Relaxed structures from a DFT study of CH3CCH adsorbed on Al-terminated θ-CuAl2(001)

They can include metastable forms and reference structures, such as a clean host or a free molecule. Learned potentials proposed many of the starting structures, and made any amorphous part.

A slab (Al64C3Cu24H4), relaxed in rev-vdW-DF2 with the first 48 atoms held:
95
Lattice="12.0884 0 0 0 12.0884 0 0 0 25" pbc="T T F"
Al 3.979 0.957 6
Al 10.023 0.957 6
Al 0.957 2.065 6
Al 7.001 2.065 6
Al 5.088 3.979 6
Al 11.132 3.979 6
Al 2.065 5.088 6
Al 8.11 5.088 6
Al 3.979 7.001 6
Al 10.023 7.001 6
Al 0.957 8.11 6
Al 7.001 8.11 6
Al 5.088 10.023 6
Al 11.132 10.023 6
Al 2.065 11.132 6
Al 8.11 11.132 6
Cu 0 0 7.218
Cu 6.044 0 7.218
Cu 3.022 3.022 7.218
Cu 9.066 3.022 7.218
Cu 0 6.044 7.218
Cu 6.044 6.044 7.218
Cu 3.022 9.066 7.218
Cu 9.066 9.066 7.218
Al 2.065 0.957 8.435
Al 8.11 0.957 8.435
Al 5.088 2.065 8.435
Al 11.132 2.065 8.435
Al 0.957 3.979 8.435
Al 7.001 3.979 8.435
Al 3.979 5.088 8.435
Al 10.023 5.088 8.435
Al 2.065 7.001 8.435
Al 8.11 7.001 8.435
Al 5.088 8.11 8.435
Al 11.132 8.11 8.435
Al 0.957 10.023 8.435
Al 7.001 10.023 8.435
Al 3.979 11.132 8.435
Al 10.023 11.132 8.435
Cu 0 0 9.653
Cu 6.044 0 9.653
Cu 3.022 3.022 9.653
Cu 9.066 3.022 9.653
Cu 0 6.044 9.653
Cu 6.044 6.044 9.653
Cu 3.022 9.066 9.653
Cu 9.066 9.066 9.653
Al 3.977 0.945 10.781
Al 10.027 0.948 10.822
Al 0.952 2.093 10.822
Al 6.967 2.079 10.835
Al 11.144 3.976 10.822
Al 2.087 5.098 10.805
Al 8.14 5.112 10.779
Al 3.973 6.982 10.804
Al 10.032 6.993 10.826
Al 0.967 8.102 10.85
Al 6.982 8.114 10.818
Al 5.096 10.008 10.818
Al 11.155 10.005 10.802
Al 2.085 11.14 10.822
Al 8.131 11.131 10.816
Al 5.07 3.988 10.904
Cu 0.026 0.024 12.121
Cu 3.041 3.038 12.116
Cu 9.051 3.008 12.149
Cu 6.042 6.046 12.1
Cu 0.027 6.056 12.136
Cu 9.059 9.05 12.118
Cu 3.011 9.058 12.129
Cu 6.078 12.074 12.127
Al 8.242 0.82 13.049
Al 2.129 0.935 13.092
Al 5.001 1.922 13.148
Al 11.205 2.143 13.095
Al 0.989 3.995 13.139
Al 6.987 3.984 13.052
Al 10.011 5.112 13.114
Al 2.227 6.859 13.073
Al 8.136 6.953 13.099
Al 5.067 8.087 13.133
Al 11.156 8.148 13.111
Al 6.94 9.937 13.09
Al 0.918 10.008 13.103
Al 3.976 11.14 13.111
Al 10.092 11.074 13.144
Al 4.068 5.012 13.379
C 5.866 3.066 14.587
C 5.189 4.248 14.887
H 6.504 2.608 15.368
H 5.527 6.003 16.092
C 5.336 4.923 16.214
H 6.129 4.482 16.84
H 4.379 4.852 16.762

A slab (Al64C3Cu24H4), relaxed in rev-vdW-DF2 with the first 48 atoms held:
95
Lattice="12.0884 0 0 0 12.0884 0 0 0 25" pbc="T T F"
Al 3.979 0.957 6
Al 10.023 0.957 6
Al 0.957 2.065 6
Al 7.001 2.065 6
Al 5.088 3.979 6
Al 11.132 3.979 6
Al 2.065 5.088 6
Al 8.11 5.088 6
Al 3.979 7.001 6
Al 10.023 7.001 6
Al 0.957 8.11 6
Al 7.001 8.11 6
Al 5.088 10.023 6
Al 11.132 10.023 6
Al 2.065 11.132 6
Al 8.11 11.132 6
Cu 0 0 7.218
Cu 6.044 0 7.218
Cu 3.022 3.022 7.218
Cu 9.066 3.022 7.218
Cu 0 6.044 7.218
Cu 6.044 6.044 7.218
Cu 3.022 9.066 7.218
Cu 9.066 9.066 7.218
Al 2.065 0.957 8.435
Al 8.11 0.957 8.435
Al 5.088 2.065 8.435
Al 11.132 2.065 8.435
Al 0.957 3.979 8.435
Al 7.001 3.979 8.435
Al 3.979 5.088 8.435
Al 10.023 5.088 8.435
Al 2.065 7.001 8.435
Al 8.11 7.001 8.435
Al 5.088 8.11 8.435
Al 11.132 8.11 8.435
Al 0.957 10.023 8.435
Al 7.001 10.023 8.435
Al 3.979 11.132 8.435
Al 10.023 11.132 8.435
Cu 0 0 9.653
Cu 6.044 0 9.653
Cu 3.022 3.022 9.653
Cu 9.066 3.022 9.653
Cu 0 6.044 9.653
Cu 6.044 6.044 9.653
Cu 3.022 9.066 9.653
Cu 9.066 9.066 9.653
Al 3.975 0.937 10.818
Al 10.009 0.923 10.835
Al 0.958 2.087 10.816
Al 6.977 2.095 10.78
Al 5.095 3.987 10.825
Al 11.141 3.982 10.822
Al 2.084 5.11 10.802
Al 8.113 5.099 10.822
Al 3.987 7.011 10.85
Al 9.995 6.996 10.822
Al 0.949 8.129 10.822
Al 6.991 8.131 10.805
Al 5.107 10.017 10.805
Al 11.144 10.02 10.78
Al 2.08 11.14 10.818
Al 8.1 11.114 10.905
Cu 0.014 0.034 12.128
Cu 3.04 3.014 12.118
Cu 9.081 3.007 12.149
Cu 6.032 6.07 12.136
Cu 12.065 6.07 12.121
Cu 3.031 9.055 12.129
Cu 9.051 9.084 12.114
Cu 6.045 12.084 12.102
Al 11.268 2.198 13.049
Al 2.152 0.895 13.09
Al 8.105 0.946 13.056
Al 5.136 2.089 13.1
Al 1.015 4.048 13.144
Al 6.976 3.966 13.113
Al 3.94 5.111 13.11
Al 9.945 5.162 13.094
Al 2.081 6.962 13.104
Al 8.092 7.034 13.14
Al 11.153 8.173 13.092
Al 5.229 8.269 13.073
Al 0.948 10.019 13.111
Al 10.162 11.048 13.142
Al 4.003 11.11 13.133
Al 7.078 10.109 13.381
C 9.019 11.91 14.588
C 7.854 11.208 14.898
H 9.484 0.45 15.372
H 6.125 11.517 16.144
C 7.206 11.316 16.241
H 7.278 10.342 16.758
H 7.662 12.086 16.884

A slab (Al64C3Cu24H4), relaxed in rev-vdW-DF2 with the first 48 atoms held:
95
Lattice="12.0884 0 0 0 12.0884 0 0 0 25" pbc="T T F"
Al 3.979 0.957 6
Al 10.023 0.957 6
Al 0.957 2.065 6
Al 7.001 2.065 6
Al 5.088 3.979 6
Al 11.132 3.979 6
Al 2.065 5.088 6
Al 8.11 5.088 6
Al 3.979 7.001 6
Al 10.023 7.001 6
Al 0.957 8.11 6
Al 7.001 8.11 6
Al 5.088 10.023 6
Al 11.132 10.023 6
Al 2.065 11.132 6
Al 8.11 11.132 6
Cu 0 0 7.218
Cu 6.044 0 7.218
Cu 3.022 3.022 7.218
Cu 9.066 3.022 7.218
Cu 0 6.044 7.218
Cu 6.044 6.044 7.218
Cu 3.022 9.066 7.218
Cu 9.066 9.066 7.218
Al 2.065 0.957 8.435
Al 8.11 0.957 8.435
Al 5.088 2.065 8.435
Al 11.132 2.065 8.435
Al 0.957 3.979 8.435
Al 7.001 3.979 8.435
Al 3.979 5.088 8.435
Al 10.023 5.088 8.435
Al 2.065 7.001 8.435
Al 8.11 7.001 8.435
Al 5.088 8.11 8.435
Al 11.132 8.11 8.435
Al 0.957 10.023 8.435
Al 7.001 10.023 8.435
Al 3.979 11.132 8.435
Al 10.023 11.132 8.435
Cu 0 0 9.653
Cu 6.044 0 9.653
Cu 3.022 3.022 9.653
Cu 9.066 3.022 9.653
Cu 0 6.044 9.653
Cu 6.044 6.044 9.653
Cu 3.022 9.066 9.653
Cu 9.066 9.066 9.653
Al 10.009 0.948 10.811
Al 0.968 2.074 10.823
Al 6.999 2.081 10.8
Al 5.112 3.969 10.806
Al 11.159 3.958 10.798
Al 2.063 5.085 10.829
Al 3.962 6.97 10.82
Al 9.975 6.989 10.848
Al 0.957 8.113 10.818
Al 7.004 8.117 10.782
Al 5.109 10.013 10.823
Al 11.157 10.025 10.81
Al 2.087 11.145 10.804
Al 8.118 11.151 10.813
Al 3.986 0.961 10.851
Al 8.084 5.078 10.896
Cu 0.001 0.009 12.114
Cu 6.033 0.012 12.133
Cu 3.062 3.011 12.143
Cu 9.082 3.001 12.083
Cu 6.059 6.026 12.12
Cu 3.046 9.037 12.121
Cu 9.098 9.097 12.114
Cu 12.032 6.039 12.168
Al 11.256 8.248 13.029
Al 2.09 0.92 13.113
Al 8.092 0.982 13.139
Al 11.169 2.099 13.101
Al 5.28 2.228 13.069
Al 0.949 3.946 13.126
Al 3.979 5.099 13.123
Al 9.913 5.107 13.059
Al 2.096 6.936 13.106
Al 5.141 8.131 13.088
Al 6.999 10.025 13.109
Al 1.025 10.071 13.146
Al 3.938 11.145 13.106
Al 9.97 11.221 13.089
Al 7.938 7.246 13.212
Al 7.141 4.067 13.386
C 8.817 6.17 14.69
C 8.369 4.852 14.773
H 10.269 7.627 15.45
H 8.686 4.259 15.653
C 9.617 6.807 15.803
H 10.245 6.075 16.338
H 8.925 7.256 16.536

A slab (Al64C3Cu24H4), relaxed in rev-vdW-DF2 with the first 48 atoms held:
95
Lattice="12.0884 0 0 0 12.0884 0 0 0 25" pbc="T T F"
Al 3.979 0.957 6
Al 10.023 0.957 6
Al 0.957 2.065 6
Al 7.001 2.065 6
Al 5.088 3.979 6
Al 11.132 3.979 6
Al 2.065 5.088 6
Al 8.11 5.088 6
Al 3.979 7.001 6
Al 10.023 7.001 6
Al 0.957 8.11 6
Al 7.001 8.11 6
Al 5.088 10.023 6
Al 11.132 10.023 6
Al 2.065 11.132 6
Al 8.11 11.132 6
Cu 0 0 7.218
Cu 6.044 0 7.218
Cu 3.022 3.022 7.218
Cu 9.066 3.022 7.218
Cu 0 6.044 7.218
Cu 6.044 6.044 7.218
Cu 3.022 9.066 7.218
Cu 9.066 9.066 7.218
Al 2.065 0.957 8.435
Al 8.11 0.957 8.435
Al 5.088 2.065 8.435
Al 11.132 2.065 8.435
Al 0.957 3.979 8.435
Al 7.001 3.979 8.435
Al 3.979 5.088 8.435
Al 10.023 5.088 8.435
Al 2.065 7.001 8.435
Al 8.11 7.001 8.435
Al 5.088 8.11 8.435
Al 11.132 8.11 8.435
Al 0.957 10.023 8.435
Al 7.001 10.023 8.435
Al 3.979 11.132 8.435
Al 10.023 11.132 8.435
Cu 0 0 9.653
Cu 6.044 0 9.653
Cu 3.022 3.022 9.653
Cu 9.066 3.022 9.653
Cu 0 6.044 9.653
Cu 6.044 6.044 9.653
Cu 3.022 9.066 9.653
Cu 9.066 9.066 9.653
Al 3.96 0.95 10.805
Al 10.011 0.954 10.78
Al 6.986 2.074 10.818
Al 11.145 3.945 10.835
Al 5.091 3.96 10.818
Al 2.089 5.117 10.78
Al 8.108 5.109 10.816
Al 3.971 7.009 10.825
Al 10.014 7.004 10.822
Al 0.954 8.121 10.822
Al 6.983 8.132 10.802
Al 5.08 10.033 10.85
Al 11.159 10.017 10.822
Al 2.076 11.153 10.805
Al 8.117 11.151 10.822
Al 0.966 2.048 10.905
Cu 0.015 0.018 12.115
Cu 3.022 3.018 12.102
Cu 9.052 3.056 12.127
Cu 6.027 6.036 12.118
Cu 12.075 6.029 12.149
Cu 3.034 9.092 12.136
Cu 9.09 9.092 12.121
Cu 6.036 12.077 12.129
Al 9.887 5.22 13.05
Al 8.118 0.954 13.111
Al 5.064 2.044 13.133
Al 10.989 1.978 13.145
Al 6.915 3.917 13.09
Al 0.96 3.966 13.054
Al 3.931 5.111 13.1
Al 2.091 6.988 13.113
Al 8.052 7.07 13.144
Al 5.126 8.133 13.11
Al 11.21 8.184 13.094
Al 6.985 9.984 13.104
Al 0.974 10.055 13.14
Al 10.001 11.194 13.092
Al 3.837 11.291 13.073
Al 1.988 1.043 13.38
C 0.045 2.842 14.588
C 1.215 2.147 14.895
H 11.67 3.474 15.37
H 2.949 2.476 16.13
C 1.87 2.265 16.234
H 1.809 1.294 16.755
H 1.411 3.036 16.876

A slab (Al64C3Cu24H4), relaxed in rev-vdW-DF2 with the first 48 atoms held:
95
Lattice="12.0884 0 0 0 12.0884 0 0 0 25" pbc="T T F"
Al 3.979 0.957 6
Al 10.023 0.957 6
Al 0.957 2.065 6
Al 7.001 2.065 6
Al 5.088 3.979 6
Al 11.132 3.979 6
Al 2.065 5.088 6
Al 8.11 5.088 6
Al 3.979 7.001 6
Al 10.023 7.001 6
Al 0.957 8.11 6
Al 7.001 8.11 6
Al 5.088 10.023 6
Al 11.132 10.023 6
Al 2.065 11.132 6
Al 8.11 11.132 6
Cu 0 0 7.218
Cu 6.044 0 7.218
Cu 3.022 3.022 7.218
Cu 9.066 3.022 7.218
Cu 0 6.044 7.218
Cu 6.044 6.044 7.218
Cu 3.022 9.066 7.218
Cu 9.066 9.066 7.218
Al 2.065 0.957 8.435
Al 8.11 0.957 8.435
Al 5.088 2.065 8.435
Al 11.132 2.065 8.435
Al 0.957 3.979 8.435
Al 7.001 3.979 8.435
Al 3.979 5.088 8.435
Al 10.023 5.088 8.435
Al 2.065 7.001 8.435
Al 8.11 7.001 8.435
Al 5.088 8.11 8.435
Al 11.132 8.11 8.435
Al 0.957 10.023 8.435
Al 7.001 10.023 8.435
Al 3.979 11.132 8.435
Al 10.023 11.132 8.435
Cu 0 0 9.653
Cu 6.044 0 9.653
Cu 3.022 3.022 9.653
Cu 9.066 3.022 9.653
Cu 0 6.044 9.653
Cu 6.044 6.044 9.653
Cu 3.022 9.066 9.653
Cu 9.066 9.066 9.653
Al 9.992 0.941 10.82
Al 0.947 2.088 10.823
Al 6.991 2.09 10.806
Al 5.103 3.977 10.8
Al 11.138 3.982 10.782
Al 2.084 5.096 10.814
Al 3.97 6.987 10.811
Al 10.011 6.953 10.848
Al 0.958 8.135 10.81
Al 6.98 8.137 10.797
Al 5.096 10.035 10.823
Al 11.135 10.023 10.818
Al 8.108 11.13 10.829
Al 2.079 11.153 10.803
Al 3.983 0.964 10.851
Al 8.1 5.062 10.896
Cu 6.032 0.04 12.143
Cu 12.059 0.024 12.121
Cu 3.033 3.011 12.133
Cu 9.049 3.038 12.12
Cu 0.03 6.076 12.115
Cu 6.022 6.06 12.083
Cu 3.032 9.067 12.114
Cu 9.061 9.01 12.168
Al 11.271 8.235 13.029
Al 2.078 0.915 13.105
Al 8.12 0.958 13.123
Al 11.153 2.12 13.089
Al 5.248 2.257 13.069
Al 0.958 3.977 13.11
Al 4.003 5.07 13.138
Al 2.154 6.948 13.089
Al 8.127 6.892 13.058
Al 5.121 8.147 13.101
Al 6.968 10.015 13.125
Al 1.005 10.092 13.146
Al 3.942 11.157 13.113
Al 9.958 11.163 13.106
Al 10.266 4.919 13.213
Al 7.088 4.117 13.384
C 9.188 5.797 14.689
C 7.871 5.345 14.772
H 10.636 7.257 15.453
H 7.276 5.661 15.652
C 9.82 6.601 15.804
H 9.082 7.224 16.337
H 10.27 5.911 16.539
